Relaxed surfaces of Sr2CeO4 (Pbam)

Miller indices refer to the conventional cell with roughly a = 6.1 Å, b = 10.3 Å, c = 3.6 Å. A slab's termination, or an adsorbate's site, needn't be the most stable one. Unless it was free, the lattice is the bulk crystal's, which may come from another functional.

A (010) slab (4 Ce, 16 O and 8 Sr atoms), relaxed in r2SCAN:
28
Lattice="3.6168 0 0 0 6.1165 0 0 0 35.1051" pbc="T T F"
O 1.808 1.161 7.955
Sr 0 2.565 8.131
O 0 4.636 9.384
Ce 1.808 6.076 9.755
O 0 1.334 10.294
Sr 0 3.449 11.694
O 1.808 5.244 11.781
O 1.808 2.183 12.973
Sr 0 0.392 13.085
O 0 4.439 14.506
Ce 1.808 3.051 14.977
O 0 1.67 15.414
Sr 0 5.73 16.813
O 1.808 3.941 16.979
O 1.808 0.883 18.126
Sr 0 2.672 18.292
O 0 4.728 19.692
Ce 1.808 6.11 20.128
O 0 1.38 20.6
Sr 0 3.45 22.02
O 1.808 5.241 22.132
O 1.808 2.185 23.324
Sr 0 0.391 23.411
O 0 4.392 24.811
Ce 1.808 3.018 25.35
O 0 1.578 25.721
Sr 0 5.623 26.974
O 1.808 4.219 27.151

A (111) slab (8 Ce, 32 O and 16 Sr atoms), relaxed in r2SCAN:
56
Lattice="7.1058 0 0 1.8409 10.7989 0 0 0 26.5349" pbc="T T F"
O 0.812 2.393 7.967
O 3.864 4.012 8.158
Sr 2.155 7.841 8.198
O 8.294 9.989 8.343
Sr 5.524 2.281 8.455
O 6.929 7.429 8.653
Ce 1.828 3.957 8.841
Ce 6.279 9.492 8.916
O 3.668 0.663 9.039
Sr 4.975 5.906 9.186
Sr 1.178 0.423 9.394
O 4.131 8.678 9.353
O 2.429 5.948 9.749
O 6.753 4.341 9.852
O 6.208 1.402 10.751
O 2.033 3.007 10.859
Sr 7.548 6.779 11.084
O 6.457 9.192 11.129
Sr 3.756 1.35 11.458
O 5.072 6.5 11.648
Ce 6.966 3.172 11.77
Ce 4.32 8.541 11.764
O 3.593 10.581 11.872
Sr 3.085 5.01 12.129
O 2.242 7.866 12.473
Sr 8.249 10.297 12.462
O 4.858 3.371 12.752
O 7.735 4.953 12.815
O 4.379 0.461 13.72
O 7.256 2.042 13.783
Sr 5.705 5.915 14.073
O 4.606 8.347 14.062
Sr 1.922 0.404 14.406
O 3.256 5.632 14.662
Ce 5.147 2.242 14.764
Ce 2.528 7.672 14.771
O 1.776 9.713 14.887
Sr 1.252 4.064 15.077
O 7.497 7.021 15.405
Sr 6.406 9.434 15.451
O 2.974 2.406 15.676
O 5.905 4.012 15.783
O 5.36 1.073 16.683
O 4.419 10.265 16.786
Sr 3.829 4.991 17.141
O 2.717 7.534 17.182
Sr 1.874 10.306 17.349
O 1.339 4.75 17.496
Ce 7.675 6.721 17.619
Ce 3.179 1.456 17.694
O 7.026 8.784 17.882
Sr 6.589 3.133 18.08
O 5.66 6.224 18.192
Sr 4.693 8.372 18.337
O 1.143 1.402 18.377
O 4.196 3.021 18.568

A (101) slab (8 Ce, 32 O and 16 Sr atoms), relaxed in r2SCAN:
56
Lattice="7.1058 0 0 0 10.3404 0 0 0 28.1774" pbc="T T F"
O 1.262 0.342 8.167
O 5.275 1.856 8.36
Sr 2.168 8.608 8.549
Ce 6.275 0.088 8.718
Sr 2.883 1.981 8.801
O 6.936 8.339 9.092
O 3.778 4.836 9.521
O 4.177 9.609 9.471
O 1.021 3.241 9.869
Sr 4.981 7.052 10.021
Sr 5.643 3.373 10.273
Ce 1.82 5.146 10.334
O 2.457 7.236 10.617
O 6.456 0.412 10.944
O 6.769 5.696 11.087
O 3.567 1.953 11.244
Sr 0.436 8.454 11.596
Ce 4.323 10.3 11.713
Sr 1.111 1.817 11.941
O 5.089 8.299 12.226
O 2.034 4.772 12.517
O 2.236 9.856 12.607
O 6.222 3.186 12.824
Sr 3.093 7.045 13.153
Ce 6.956 5.181 13.326
Sr 3.78 3.296 13.466
O 0.619 7.176 13.798
O 4.612 0.452 13.974
O 4.868 5.622 14.203
O 1.755 2.006 14.38
Sr 5.7 8.466 14.712
Ce 2.525 0.011 14.852
Sr 6.387 1.875 15.025
O 3.258 8.356 15.353
O 0.139 4.685 15.57
O 0.341 9.943 15.661
O 4.392 3.128 15.951
Sr 1.264 6.988 16.237
Ce 5.157 5.13 16.465
Sr 1.939 3.284 16.581
O 5.913 7.123 16.933
O 2.712 0.526 17.09
O 3.024 5.582 17.234
O 7.024 2.066 17.561
Ce 0.555 10.317 17.844
Sr 3.838 8.543 17.905
Sr 4.5 1.882 18.157
O 1.354 8.411 18.308
O 5.303 4.439 18.707
O 5.702 10.006 18.657
O 2.545 3.169 19.086
Sr 6.598 7.151 19.376
Ce 3.206 5.258 19.46
Sr 0.206 3.438 19.629
O 4.206 7.026 19.818
O 1.113 5.512 20.01

A (110) slab (4 Ce, 16 O and 8 Sr atoms), relaxed in r2SCAN:
28
Lattice="3.6168 0 0 0 12.014 0 0 0 24.8913" pbc="T T F"
Sr 0 8.678 8.009
O 1.808 1.583 8.168
O 0 6.15 8.454
Sr 0 3.053 8.603
O 0 10.835 9
O 1.808 8.377 9.447
Ce 1.808 0.108 9.661
Ce 1.808 6.163 9.877
O 1.808 4.03 10.139
O 0 1.294 10.677
Sr 0 9.231 11.194
O 0 6.584 11.256
O 1.808 10.944 11.59
Sr 0 3.502 11.933
Sr 0 0.055 12.959
O 1.808 4.626 13.301
O 0 8.987 13.635
Sr 0 6.339 13.697
O 0 2.262 14.215
O 1.808 11.541 14.753
Ce 1.808 9.408 15.015
Ce 1.808 3.448 15.23
O 1.808 7.194 15.444
O 0 4.735 15.891
Sr 0 0.503 16.288
O 0 9.42 16.437
O 1.808 1.973 16.723
Sr 0 6.893 16.882
